Relaxed structures from a DFT study of an adlayer of atomic H on W(110)

They can include metastable forms and reference structures, such as a clean host or a free molecule. Learned potentials proposed many of the starting structures, and made any amorphous part.

A slab (HW64), relaxed in rev-vdW-DF2 with the first 32 atoms held:
65
Lattice="10.9878 0 0 -3.6626 10.3594 0 0 0 22.5" pbc="T T F"
W 0 0 6
W 2.747 0 6
W 5.494 0 6
W 8.241 0 6
W -0.916 2.59 6
W 1.831 2.59 6
W 4.578 2.59 6
W 7.325 2.59 6
W -1.831 5.18 6
W 0.916 5.18 6
W 3.663 5.18 6
W 6.41 5.18 6
W -2.747 7.769 6
W 0 7.769 6
W 2.747 7.769 6
W 5.494 7.769 6
W 0.916 1.295 8.243
W 3.663 1.295 8.243
W 6.41 1.295 8.243
W 9.156 1.295 8.243
W 0 3.885 8.243
W 2.747 3.885 8.243
W 5.494 3.885 8.243
W 8.241 3.885 8.243
W -0.916 6.475 8.243
W 1.831 6.475 8.243
W 4.578 6.475 8.243
W 7.325 6.475 8.243
W -1.831 9.064 8.243
W 0.916 9.064 8.243
W 3.663 9.064 8.243
W 6.41 9.064 8.243
W 8.241 0 10.489
W -0.916 2.589 10.489
W 1.837 2.587 10.487
W 4.581 2.588 10.489
W 7.326 2.589 10.488
W -1.83 5.178 10.489
W 0.919 5.177 10.489
W 3.664 5.178 10.491
W 6.412 5.178 10.489
W -2.744 7.766 10.489
W 0.003 7.767 10.489
W 2.75 7.767 10.489
W 5.499 7.765 10.487
W -3.66 10.357 10.493
W -0.912 10.357 10.489
W 1.833 10.358 10.489
W 0.935 1.286 12.675
W 3.664 1.283 12.66
W 6.415 1.294 12.659
W 9.142 1.305 12.665
W -0.004 3.884 12.653
W 2.747 3.872 12.653
W 5.496 3.883 12.657
W 8.244 3.879 12.659
W -0.906 6.466 12.66
W 1.84 6.468 12.658
W 4.59 6.478 12.653
W 7.336 6.477 12.66
W -1.804 9.044 12.655
W 6.424 9.048 12.675
W 0.926 9.058 12.66
W 3.662 9.068 12.653
H 10.43 0.393 13.763

A slab (HW64), relaxed in rev-vdW-DF2 with the first 32 atoms held:
65
Lattice="10.9878 0 0 -3.6626 10.3594 0 0 0 22.5" pbc="T T F"
W 0 0 6
W 2.747 0 6
W 5.494 0 6
W 8.241 0 6
W -0.916 2.59 6
W 1.831 2.59 6
W 4.578 2.59 6
W 7.325 2.59 6
W -1.831 5.18 6
W 0.916 5.18 6
W 3.663 5.18 6
W 6.41 5.18 6
W -2.747 7.769 6
W 0 7.769 6
W 2.747 7.769 6
W 5.494 7.769 6
W 0.916 1.295 8.243
W 3.663 1.295 8.243
W 6.41 1.295 8.243
W 9.156 1.295 8.243
W 0 3.885 8.243
W 2.747 3.885 8.243
W 5.494 3.885 8.243
W 8.241 3.885 8.243
W -0.916 6.475 8.243
W 1.831 6.475 8.243
W 4.578 6.475 8.243
W 7.325 6.475 8.243
W -1.831 9.064 8.243
W 0.916 9.064 8.243
W 3.663 9.064 8.243
W 6.41 9.064 8.243
W 2.745 0.002 10.49
W 5.495 0 10.491
W 8.24 0 10.491
W -0.911 2.583 10.485
W 1.826 2.589 10.491
W 4.578 2.589 10.488
W 7.324 2.59 10.489
W -1.83 5.179 10.495
W 0.914 5.181 10.495
W 3.664 5.178 10.484
W 6.408 5.182 10.484
W -2.742 7.77 10.491
W -0.004 7.777 10.485
W 2.748 7.769 10.489
W 5.495 7.77 10.489
W -3.661 10.358 10.49
W 8.211 3.876 12.644
W 1.861 6.484 12.644
W 0.917 1.308 12.658
W 3.664 1.295 12.656
W 6.41 1.292 12.658
W 9.167 1.296 12.651
W 0.019 3.903 12.693
W 2.756 3.892 12.655
W 5.49 3.886 12.657
W -0.934 6.456 12.693
W 4.582 6.473 12.657
W 7.316 6.467 12.655
W -1.832 9.051 12.658
W 0.905 9.063 12.651
W 3.663 9.068 12.658
W 6.408 9.064 12.656
H -0.447 5.185 14.013

A slab (H3W64), relaxed in rev-vdW-DF2 with the first 32 atoms held:
67
Lattice="10.9878 0 0 -3.6626 10.3594 0 0 0 22.5" pbc="T T F"
W 0 0 6
W 2.747 0 6
W 5.494 0 6
W 8.241 0 6
W -0.916 2.59 6
W 1.831 2.59 6
W 4.578 2.59 6
W 7.325 2.59 6
W -1.831 5.18 6
W 0.916 5.18 6
W 3.663 5.18 6
W 6.41 5.18 6
W -2.747 7.769 6
W 0 7.769 6
W 2.747 7.769 6
W 5.494 7.769 6
W 0.916 1.295 8.243
W 3.663 1.295 8.243
W 6.41 1.295 8.243
W 9.156 1.295 8.243
W 0 3.885 8.243
W 2.747 3.885 8.243
W 5.494 3.885 8.243
W 8.241 3.885 8.243
W -0.916 6.475 8.243
W 1.831 6.475 8.243
W 4.578 6.475 8.243
W 7.325 6.475 8.243
W -1.831 9.064 8.243
W 0.916 9.064 8.243
W 3.663 9.064 8.243
W 6.41 9.064 8.243
W 1.837 2.586 10.493
W 4.582 2.588 10.489
W 7.326 2.591 10.488
W 10.07 2.591 10.494
W 0.919 5.176 10.489
W 3.667 5.177 10.49
W 6.411 5.178 10.488
W 9.156 5.178 10.488
W -2.744 7.766 10.489
W 0.003 7.766 10.488
W 2.75 7.767 10.492
W 5.498 7.765 10.49
W -3.658 10.354 10.493
W -0.912 10.356 10.49
W 1.835 10.357 10.488
W 4.583 10.357 10.489
W 0.97 1.256 12.69
W 3.692 1.265 12.661
W 6.418 1.294 12.657
W 9.143 1.287 12.686
W 0.002 3.898 12.685
W 2.759 3.864 12.673
W 5.497 3.874 12.659
W 8.23 3.891 12.664
W -0.913 6.466 12.657
W 1.83 6.464 12.654
W 4.585 6.469 12.652
W 7.336 6.474 12.659
W -1.794 9.045 12.661
W 0.934 9.051 12.664
W 3.671 9.068 12.654
W 6.433 9.059 12.673
H 10.434 0.388 13.781
H 1.279 2.981 13.781
H 9.502 2.992 13.768

A slab (H3W64), relaxed in rev-vdW-DF2 with the first 32 atoms held:
67
Lattice="10.9878 0 0 -3.6626 10.3594 0 0 0 22.5" pbc="T T F"
W 0 0 6
W 2.747 0 6
W 5.494 0 6
W 8.241 0 6
W -0.916 2.59 6
W 1.831 2.59 6
W 4.578 2.59 6
W 7.325 2.59 6
W -1.831 5.18 6
W 0.916 5.18 6
W 3.663 5.18 6
W 6.41 5.18 6
W -2.747 7.769 6
W 0 7.769 6
W 2.747 7.769 6
W 5.494 7.769 6
W 0.916 1.295 8.243
W 3.663 1.295 8.243
W 6.41 1.295 8.243
W 9.156 1.295 8.243
W 0 3.885 8.243
W 2.747 3.885 8.243
W 5.494 3.885 8.243
W 8.241 3.885 8.243
W -0.916 6.475 8.243
W 1.831 6.475 8.243
W 4.578 6.475 8.243
W 7.325 6.475 8.243
W -1.831 9.064 8.243
W 0.916 9.064 8.243
W 3.663 9.064 8.243
W 6.41 9.064 8.243
W 0 0 10.49
W 2.748 0 10.489
W 5.494 0 10.493
W 8.242 0.001 10.49
W 1.834 2.587 10.486
W 4.578 2.589 10.49
W 7.33 2.586 10.486
W 10.071 2.588 10.49
W -1.831 5.179 10.493
W 0.919 5.178 10.489
W 3.663 5.18 10.489
W 6.41 5.18 10.49
W -2.747 7.769 10.489
W 0.009 7.763 10.485
W 2.75 7.767 10.489
W 5.497 7.768 10.486
W 0.02 3.872 12.649
W -1.817 9.054 12.649
W 3.682 9.05 12.649
W 0.937 1.284 12.679
W 3.645 1.293 12.665
W 6.435 1.297 12.674
W 9.141 1.306 12.668
W 2.751 3.868 12.656
W 5.48 3.894 12.651
W 8.247 3.861 12.674
W -0.887 6.473 12.675
W 1.841 6.468 12.662
W 4.595 6.476 12.656
W 7.321 6.491 12.666
W 0.927 9.038 12.675
W 6.427 9.048 12.679
H 4.951 0.383 13.749
H 8.614 5.564 13.749
H 10.433 0.391 13.763

A slab (H3W64), relaxed in rev-vdW-DF2 with the first 32 atoms held:
67
Lattice="10.9878 0 0 -3.6626 10.3594 0 0 0 22.5" pbc="T T F"
W 0 0 6
W 2.747 0 6
W 5.494 0 6
W 8.241 0 6
W -0.916 2.59 6
W 1.831 2.59 6
W 4.578 2.59 6
W 7.325 2.59 6
W -1.831 5.18 6
W 0.916 5.18 6
W 3.663 5.18 6
W 6.41 5.18 6
W -2.747 7.769 6
W 0 7.769 6
W 2.747 7.769 6
W 5.494 7.769 6
W 0.916 1.295 8.243
W 3.663 1.295 8.243
W 6.41 1.295 8.243
W 9.156 1.295 8.243
W 0 3.885 8.243
W 2.747 3.885 8.243
W 5.494 3.885 8.243
W 8.241 3.885 8.243
W -0.916 6.475 8.243
W 1.831 6.475 8.243
W 4.578 6.475 8.243
W 7.325 6.475 8.243
W -1.831 9.064 8.243
W 0.916 9.064 8.243
W 3.663 9.064 8.243
W 6.41 9.064 8.243
W -0.911 2.586 10.49
W 1.833 2.588 10.489
W 4.582 2.587 10.493
W 7.328 2.589 10.49
W -1.832 5.18 10.491
W 0.921 5.176 10.492
W 3.664 5.178 10.49
W 6.413 5.177 10.487
W -2.746 7.767 10.49
W 0.001 7.766 10.492
W 2.752 7.766 10.489
W 5.498 7.766 10.489
W -3.658 10.355 10.489
W -0.909 10.354 10.486
W 1.836 10.355 10.491
W 4.585 10.354 10.489
W 0.944 1.283 12.655
W 3.683 1.272 12.682
W 6.436 1.273 12.655
W 9.182 1.283 12.675
W 0.033 3.861 12.696
W 2.752 3.869 12.667
W 5.521 3.874 12.681
W 8.219 3.889 12.664
W -0.94 6.49 12.663
W 1.846 6.455 12.673
W 4.57 6.467 12.657
W 7.327 6.461 12.657
W -1.812 9.061 12.657
W 0.93 9.067 12.658
W 3.68 9.052 12.654
W 6.426 9.066 12.66
H 4.042 2.967 13.769
H 9.513 2.988 13.77
H 0.35 5.576 13.767

A slab (H3W64), relaxed in rev-vdW-DF2 with the first 32 atoms held:
67
Lattice="10.9878 0 0 -3.6626 10.3594 0 0 0 22.5" pbc="T T F"
W 0 0 6
W 2.747 0 6
W 5.494 0 6
W 8.241 0 6
W -0.916 2.59 6
W 1.831 2.59 6
W 4.578 2.59 6
W 7.325 2.59 6
W -1.831 5.18 6
W 0.916 5.18 6
W 3.663 5.18 6
W 6.41 5.18 6
W -2.747 7.769 6
W 0 7.769 6
W 2.747 7.769 6
W 5.494 7.769 6
W 0.916 1.295 8.243
W 3.663 1.295 8.243
W 6.41 1.295 8.243
W 9.156 1.295 8.243
W 0 3.885 8.243
W 2.747 3.885 8.243
W 5.494 3.885 8.243
W 8.241 3.885 8.243
W -0.916 6.475 8.243
W 1.831 6.475 8.243
W 4.578 6.475 8.243
W 7.325 6.475 8.243
W -1.831 9.064 8.243
W 0.916 9.064 8.243
W 3.663 9.064 8.243
W 6.41 9.064 8.243
W 2.747 0 10.488
W 5.495 -0.001 10.488
W 8.24 0.003 10.49
W 1.835 2.588 10.491
W 4.58 2.589 10.492
W 7.323 2.592 10.488
W 10.069 2.593 10.49
W -1.831 5.179 10.488
W 0.916 5.178 10.49
W 3.665 5.178 10.491
W 6.407 5.181 10.488
W -2.746 7.769 10.493
W 0.002 7.766 10.489
W 2.749 7.768 10.489
W 5.495 7.768 10.49
W -3.659 10.357 10.492
W 0.935 1.268 12.694
W 3.676 1.261 12.654
W 6.414 1.295 12.661
W 9.127 1.318 12.664
W -0.022 3.901 12.664
W 2.761 3.869 12.67
W 5.494 3.886 12.655
W 8.25 3.881 12.656
W -0.893 6.454 12.666
W 1.829 6.473 12.656
W 4.586 6.48 12.653
W 7.314 6.489 12.674
W 0.932 9.048 12.66
W -1.809 9.066 12.679
W 3.656 9.07 12.658
W 6.402 9.072 12.673
H 10.412 0.412 13.771
H 1.26 2.98 13.766
H -2.172 7.368 13.768

A slab (H6W64), relaxed in rev-vdW-DF2 with the first 32 atoms held:
70
Lattice="10.9878 0 0 -3.6626 10.3594 0 0 0 22.5" pbc="T T F"
W 0 0 6
W 2.747 0 6
W 5.494 0 6
W 8.241 0 6
W -0.916 2.59 6
W 1.831 2.59 6
W 4.578 2.59 6
W 7.325 2.59 6
W -1.831 5.18 6
W 0.916 5.18 6
W 3.663 5.18 6
W 6.41 5.18 6
W -2.747 7.769 6
W 0 7.769 6
W 2.747 7.769 6
W 5.494 7.769 6
W 0.916 1.295 8.243
W 3.663 1.295 8.243
W 6.41 1.295 8.243
W 9.156 1.295 8.243
W 0 3.885 8.243
W 2.747 3.885 8.243
W 5.494 3.885 8.243
W 8.241 3.885 8.243
W -0.916 6.475 8.243
W 1.831 6.475 8.243
W 4.578 6.475 8.243
W 7.325 6.475 8.243
W -1.831 9.064 8.243
W 0.916 9.064 8.243
W 3.663 9.064 8.243
W 6.41 9.064 8.243
W -0.903 2.582 10.489
W 1.835 2.589 10.49
W 4.591 2.582 10.489
W 7.329 2.589 10.49
W -1.826 5.177 10.491
W 0.924 5.176 10.491
W 3.667 5.177 10.491
W 6.418 5.176 10.491
W -2.734 7.762 10.487
W 0.008 7.764 10.493
W 2.76 7.762 10.487
W 5.502 7.764 10.493
W -3.655 10.356 10.492
W -0.907 10.354 10.49
W 1.839 10.356 10.492
W 4.587 10.354 10.49
W 0.932 1.282 12.668
W 3.714 1.275 12.695
W 6.426 1.282 12.668
W 9.207 1.275 12.695
W 5.534 3.85 12.696
W 0.041 3.85 12.696
W 2.748 3.876 12.66
W 8.242 3.877 12.66
W -0.922 6.485 12.666
W 1.868 6.457 12.675
W 4.572 6.485 12.666
W 7.362 6.457 12.675
W -1.798 9.035 12.676
W 3.696 9.035 12.676
W 0.953 9.054 12.653
W 6.447 9.054 12.653
H 2.228 0.374 13.764
H 7.722 0.374 13.764
H 4.033 2.981 13.785
H 9.527 2.982 13.785
H 0.375 5.559 13.756
H 5.869 5.559 13.755

A slab (H6W64), relaxed in rev-vdW-DF2 with the first 32 atoms held:
70
Lattice="10.9878 0 0 -3.6626 10.3594 0 0 0 22.5" pbc="T T F"
W 0 0 6
W 2.747 0 6
W 5.494 0 6
W 8.241 0 6
W -0.916 2.59 6
W 1.831 2.59 6
W 4.578 2.59 6
W 7.325 2.59 6
W -1.831 5.18 6
W 0.916 5.18 6
W 3.663 5.18 6
W 6.41 5.18 6
W -2.747 7.769 6
W 0 7.769 6
W 2.747 7.769 6
W 5.494 7.769 6
W 0.916 1.295 8.243
W 3.663 1.295 8.243
W 6.41 1.295 8.243
W 9.156 1.295 8.243
W 0 3.885 8.243
W 2.747 3.885 8.243
W 5.494 3.885 8.243
W 8.241 3.885 8.243
W -0.916 6.475 8.243
W 1.831 6.475 8.243
W 4.578 6.475 8.243
W 7.325 6.475 8.243
W -1.831 9.064 8.243
W 0.916 9.064 8.243
W 3.663 9.064 8.243
W 6.41 9.064 8.243
W 5.495 -0.001 10.494
W -0.908 2.585 10.49
W 1.836 2.587 10.491
W 4.583 2.587 10.487
W 7.326 2.589 10.492
W -1.832 5.18 10.492
W 0.923 5.174 10.49
W 3.665 5.179 10.49
W 6.414 5.177 10.489
W -2.743 7.766 10.489
W 0.001 7.769 10.492
W 2.753 7.765 10.49
W 5.493 7.771 10.488
W -3.661 10.357 10.49
W -0.911 10.356 10.487
W 4.584 10.355 10.49
W 0.947 1.277 12.654
W 3.685 1.279 12.658
W 6.393 1.322 12.663
W 9.191 1.266 12.693
W 0.036 3.86 12.696
W 2.775 3.861 12.655
W 5.525 3.87 12.677
W 8.252 3.889 12.664
W 7.363 6.448 12.702
W -0.916 6.463 12.664
W 1.87 6.452 12.693
W 4.58 6.472 12.664
W -1.807 9.04 12.677
W 3.697 9.04 12.692
W 0.885 9.072 12.663
W 6.413 9.064 12.664
H 7.68 0.393 13.767
H 9.53 2.969 13.775
H 0.378 5.565 13.776
H 5.867 5.569 13.775
H 2.19 8.168 13.767
H 7.693 8.152 13.775

A slab (H6W64), relaxed in rev-vdW-DF2 with the first 32 atoms held:
70
Lattice="10.9878 0 0 -3.6626 10.3594 0 0 0 22.5" pbc="T T F"
W 0 0 6
W 2.747 0 6
W 5.494 0 6
W 8.241 0 6
W -0.916 2.59 6
W 1.831 2.59 6
W 4.578 2.59 6
W 7.325 2.59 6
W -1.831 5.18 6
W 0.916 5.18 6
W 3.663 5.18 6
W 6.41 5.18 6
W -2.747 7.769 6
W 0 7.769 6
W 2.747 7.769 6
W 5.494 7.769 6
W 0.916 1.295 8.243
W 3.663 1.295 8.243
W 6.41 1.295 8.243
W 9.156 1.295 8.243
W 0 3.885 8.243
W 2.747 3.885 8.243
W 5.494 3.885 8.243
W 8.241 3.885 8.243
W -0.916 6.475 8.243
W 1.831 6.475 8.243
W 4.578 6.475 8.243
W 7.325 6.475 8.243
W -1.831 9.064 8.243
W 0.916 9.064 8.243
W 3.663 9.064 8.243
W 6.41 9.064 8.243
W 5.493 0 10.49
W 10.987 0 10.49
W -0.911 2.586 10.487
W 1.828 2.592 10.49
W 4.583 2.586 10.487
W 7.322 2.592 10.49
W 0.913 5.182 10.492
W 3.658 5.185 10.489
W 6.407 5.182 10.492
W 9.152 5.185 10.489
W -2.745 7.77 10.489
W -0.003 7.772 10.49
W 2.748 7.77 10.489
W 5.491 7.772 10.49
W -0.915 10.357 10.491
W 4.579 10.357 10.491
W 0.895 1.319 12.698
W 3.678 1.306 12.658
W 6.389 1.319 12.698
W 9.172 1.306 12.658
W -0.015 3.884 12.678
W 2.742 3.884 12.673
W 5.478 3.884 12.678
W 8.236 3.885 12.673
W -0.952 6.49 12.662
W 1.838 6.455 12.673
W 4.542 6.49 12.662
W 7.332 6.455 12.673
W -1.804 9.046 12.66
W 3.69 9.046 12.66
W 0.896 9.086 12.67
W 6.39 9.086 12.67
H 2.391 2.193 13.776
H 7.885 2.193 13.776
H 0.334 5.581 13.764
H 5.828 5.581 13.764
H -3.092 9.963 13.764
H 2.402 9.963 13.764

A slab (H6W64), relaxed in rev-vdW-DF2 with the first 32 atoms held:
70
Lattice="10.9878 0 0 -3.6626 10.3594 0 0 0 22.5" pbc="T T F"
W 0 0 6
W 2.747 0 6
W 5.494 0 6
W 8.241 0 6
W -0.916 2.59 6
W 1.831 2.59 6
W 4.578 2.59 6
W 7.325 2.59 6
W -1.831 5.18 6
W 0.916 5.18 6
W 3.663 5.18 6
W 6.41 5.18 6
W -2.747 7.769 6
W 0 7.769 6
W 2.747 7.769 6
W 5.494 7.769 6
W 0.916 1.295 8.243
W 3.663 1.295 8.243
W 6.41 1.295 8.243
W 9.156 1.295 8.243
W 0 3.885 8.243
W 2.747 3.885 8.243
W 5.494 3.885 8.243
W 8.241 3.885 8.243
W -0.916 6.475 8.243
W 1.831 6.475 8.243
W 4.578 6.475 8.243
W 7.325 6.475 8.243
W -1.831 9.064 8.243
W 0.916 9.064 8.243
W 3.663 9.064 8.243
W 6.41 9.064 8.243
W -0.913 2.587 10.492
W 1.83 2.591 10.489
W 4.585 2.584 10.485
W 7.327 2.588 10.491
W -1.832 5.181 10.491
W 0.92 5.176 10.486
W 3.66 5.18 10.489
W 6.413 5.177 10.492
W -2.743 7.766 10.485
W -0.002 7.769 10.491
W 2.75 7.766 10.492
W 5.495 7.767 10.492
W -3.66 10.358 10.492
W -0.913 10.356 10.492
W 1.832 10.356 10.491
W 4.586 10.353 10.485
W 0.923 1.297 12.664
W 3.705 1.28 12.696
W 6.434 1.275 12.655
W 9.177 1.267 12.677
W 5.52 3.847 12.696
W 0.043 3.872 12.695
W 2.746 3.883 12.662
W 8.236 3.866 12.664
W 1.855 6.436 12.695
W -0.944 6.492 12.663
W 4.577 6.464 12.664
W 7.353 6.464 12.674
W -1.814 9.039 12.674
W 0.929 9.072 12.664
W 3.694 9.051 12.676
W 6.408 9.063 12.658
H 2.218 0.374 13.754
H 4.02 2.983 13.79
H 9.546 2.967 13.755
H 0.339 5.585 13.783
H 5.879 5.551 13.754
H 2.214 8.137 13.755

A slab (H9W64), relaxed in rev-vdW-DF2 with the first 32 atoms held:
73
Lattice="10.9878 0 0 -3.6626 10.3594 0 0 0 22.5" pbc="T T F"
W 0 0 6
W 2.747 0 6
W 5.494 0 6
W 8.241 0 6
W -0.916 2.59 6
W 1.831 2.59 6
W 4.578 2.59 6
W 7.325 2.59 6
W -1.831 5.18 6
W 0.916 5.18 6
W 3.663 5.18 6
W 6.41 5.18 6
W -2.747 7.769 6
W 0 7.769 6
W 2.747 7.769 6
W 5.494 7.769 6
W 0.916 1.295 8.243
W 3.663 1.295 8.243
W 6.41 1.295 8.243
W 9.156 1.295 8.243
W 0 3.885 8.243
W 2.747 3.885 8.243
W 5.494 3.885 8.243
W 8.241 3.885 8.243
W -0.916 6.475 8.243
W 1.831 6.475 8.243
W 4.578 6.475 8.243
W 7.325 6.475 8.243
W -1.831 9.064 8.243
W 0.916 9.064 8.243
W 3.663 9.064 8.243
W 6.41 9.064 8.243
W 0 0 10.49
W 5.495 -0.001 10.494
W -0.908 2.584 10.489
W 1.833 2.589 10.489
W 4.587 2.584 10.488
W 7.329 2.587 10.49
W -1.832 5.18 10.493
W 0.923 5.175 10.489
W 3.663 5.18 10.49
W 6.416 5.176 10.488
W -2.741 7.765 10.488
W 0.004 7.766 10.49
W 2.755 7.763 10.488
W 5.497 7.767 10.491
W -0.907 10.353 10.488
W 4.587 10.354 10.488
W 0.924 1.288 12.664
W 3.704 1.266 12.698
W 6.417 1.296 12.659
W 9.2 1.27 12.696
W 0.062 3.841 12.688
W 2.757 3.879 12.664
W 5.527 3.853 12.688
W 8.249 3.861 12.68
W 1.869 6.442 12.696
W -0.89 6.475 12.68
W 4.587 6.469 12.659
W 7.354 6.455 12.71
W -1.79 9.044 12.688
W 3.704 9.035 12.69
W 0.918 9.057 12.659
W 6.418 9.058 12.659
H 2.216 0.392 13.775
H 7.707 0.382 13.764
H 4.032 2.96 13.775
H 9.538 2.959 13.78
H 0.39 5.56 13.78
H 5.867 5.565 13.769
H 8.62 5.559 13.796
H 2.209 8.146 13.764
H 7.697 8.152 13.769

A slab (H9W64), relaxed in rev-vdW-DF2 with the first 32 atoms held:
73
Lattice="10.9878 0 0 -3.6626 10.3594 0 0 0 22.5" pbc="T T F"
W 0 0 6
W 2.747 0 6
W 5.494 0 6
W 8.241 0 6
W -0.916 2.59 6
W 1.831 2.59 6
W 4.578 2.59 6
W 7.325 2.59 6
W -1.831 5.18 6
W 0.916 5.18 6
W 3.663 5.18 6
W 6.41 5.18 6
W -2.747 7.769 6
W 0 7.769 6
W 2.747 7.769 6
W 5.494 7.769 6
W 0.916 1.295 8.243
W 3.663 1.295 8.243
W 6.41 1.295 8.243
W 9.156 1.295 8.243
W 0 3.885 8.243
W 2.747 3.885 8.243
W 5.494 3.885 8.243
W 8.241 3.885 8.243
W -0.916 6.475 8.243
W 1.831 6.475 8.243
W 4.578 6.475 8.243
W 7.325 6.475 8.243
W -1.831 9.064 8.243
W 0.916 9.064 8.243
W 3.663 9.064 8.243
W 6.41 9.064 8.243
W 5.493 0 10.495
W -0.91 2.584 10.491
W 1.831 2.59 10.486
W 4.58 2.588 10.487
W 7.327 2.588 10.488
W -1.832 5.18 10.495
W 0.92 5.176 10.49
W 3.658 5.182 10.486
W 6.411 5.178 10.487
W -2.741 7.764 10.487
W 0.007 7.764 10.486
W 2.751 7.765 10.49
W 5.493 7.769 10.486
W -3.661 10.358 10.492
W -0.909 10.355 10.487
W 4.585 10.355 10.491
W 0.942 1.277 12.674
W 3.682 1.283 12.685
W 6.436 1.309 12.682
W 9.167 1.286 12.701
W 0.049 3.839 12.685
W 2.752 3.87 12.656
W 5.518 3.867 12.688
W 8.236 3.854 12.682
W 1.866 6.449 12.688
W -0.921 6.493 12.68
W 4.593 6.474 12.656
W 7.342 6.459 12.685
W -1.802 9.043 12.656
W 3.721 9.033 12.685
W 6.434 9.044 12.674
W 0.896 9.062 12.68
H 4.964 0.38 13.77
H 7.704 0.384 13.785
H 4.015 2.965 13.776
H 9.53 2.966 13.785
H 0.376 5.57 13.767
H 5.867 5.584 13.776
H 8.62 5.552 13.77
H 2.198 8.146 13.767
H -3.096 9.957 13.76

A slab (H9W64), relaxed in rev-vdW-DF2 with the first 32 atoms held:
73
Lattice="10.9878 0 0 -3.6626 10.3594 0 0 0 22.5" pbc="T T F"
W 0 0 6
W 2.747 0 6
W 5.494 0 6
W 8.241 0 6
W -0.916 2.59 6
W 1.831 2.59 6
W 4.578 2.59 6
W 7.325 2.59 6
W -1.831 5.18 6
W 0.916 5.18 6
W 3.663 5.18 6
W 6.41 5.18 6
W -2.747 7.769 6
W 0 7.769 6
W 2.747 7.769 6
W 5.494 7.769 6
W 0.916 1.295 8.243
W 3.663 1.295 8.243
W 6.41 1.295 8.243
W 9.156 1.295 8.243
W 0 3.885 8.243
W 2.747 3.885 8.243
W 5.494 3.885 8.243
W 8.241 3.885 8.243
W -0.916 6.475 8.243
W 1.831 6.475 8.243
W 4.578 6.475 8.243
W 7.325 6.475 8.243
W -1.831 9.064 8.243
W 0.916 9.064 8.243
W 3.663 9.064 8.243
W 6.41 9.064 8.243
W -0.91 2.586 10.49
W 1.831 2.591 10.493
W 4.585 2.585 10.49
W 7.324 2.591 10.49
W -1.824 5.175 10.49
W 0.922 5.174 10.486
W 3.668 5.174 10.489
W 6.419 5.173 10.489
W -2.74 7.766 10.488
W 0.001 7.77 10.492
W 2.753 7.767 10.489
W 5.494 7.771 10.491
W -3.656 10.356 10.49
W -0.91 10.354 10.493
W 1.835 10.356 10.487
W 4.588 10.353 10.486
W 0.924 1.261 12.681
W 3.729 1.265 12.68
W 6.415 1.287 12.659
W 9.185 1.256 12.687
W 5.53 3.846 12.697
W 0.026 3.885 12.686
W 2.75 3.9 12.687
W 8.258 3.884 12.657
W -0.88 6.441 12.667
W 1.878 6.439 12.665
W 7.357 6.447 12.684
W 4.59 6.471 12.658
W -1.805 9.049 12.715
W 3.706 9.038 12.699
W 0.942 9.05 12.688
W 6.424 9.062 12.656
H 2.22 0.377 13.779
H 7.677 0.371 13.787
H 1.28 2.962 13.781
H 4.042 2.997 13.786
H 9.543 2.97 13.751
H 5.864 5.537 13.766
H -0.542 8.136 13.8
H 2.236 8.152 13.777
H 7.699 8.157 13.771

A slab (H9W64), relaxed in rev-vdW-DF2 with the first 32 atoms held:
73
Lattice="10.9878 0 0 -3.6626 10.3594 0 0 0 22.5" pbc="T T F"
W 0 0 6
W 2.747 0 6
W 5.494 0 6
W 8.241 0 6
W -0.916 2.59 6
W 1.831 2.59 6
W 4.578 2.59 6
W 7.325 2.59 6
W -1.831 5.18 6
W 0.916 5.18 6
W 3.663 5.18 6
W 6.41 5.18 6
W -2.747 7.769 6
W 0 7.769 6
W 2.747 7.769 6
W 5.494 7.769 6
W 0.916 1.295 8.243
W 3.663 1.295 8.243
W 6.41 1.295 8.243
W 9.156 1.295 8.243
W 0 3.885 8.243
W 2.747 3.885 8.243
W 5.494 3.885 8.243
W 8.241 3.885 8.243
W -0.916 6.475 8.243
W 1.831 6.475 8.243
W 4.578 6.475 8.243
W 7.325 6.475 8.243
W -1.831 9.064 8.243
W 0.916 9.064 8.243
W 3.663 9.064 8.243
W 6.41 9.064 8.243
W 5.498 -0.001 10.488
W -0.913 2.588 10.49
W 1.831 2.591 10.493
W 4.582 2.588 10.489
W 7.321 2.592 10.489
W -1.825 5.175 10.489
W 0.924 5.173 10.486
W 3.669 5.175 10.49
W 6.416 5.174 10.491
W -2.737 7.763 10.487
W 0.002 7.769 10.493
W 2.753 7.765 10.489
W 5.494 7.77 10.491
W -3.658 10.357 10.489
W -0.908 10.355 10.492
W 4.587 10.354 10.486
W -0.889 6.449 12.648
W 9.203 1.236 12.684
W 0.922 1.263 12.685
W 3.719 1.252 12.68
W 6.418 1.274 12.68
W 0.017 3.876 12.685
W 2.751 3.898 12.684
W 5.512 3.858 12.711
W 8.274 3.883 12.682
W 1.852 6.45 12.668
W 4.588 6.473 12.651
W 7.367 6.459 12.685
W -1.79 9.039 12.701
W 0.93 9.055 12.663
W 3.714 9.051 12.701
W 6.426 9.059 12.664
H 2.212 0.363 13.785
H 7.678 0.371 13.806
H 1.292 2.983 13.783
H 4.03 2.982 13.783
H 6.803 2.988 13.794
H 9.551 2.961 13.765
H 5.862 5.555 13.76
H 2.236 8.154 13.755
H 7.714 8.167 13.782
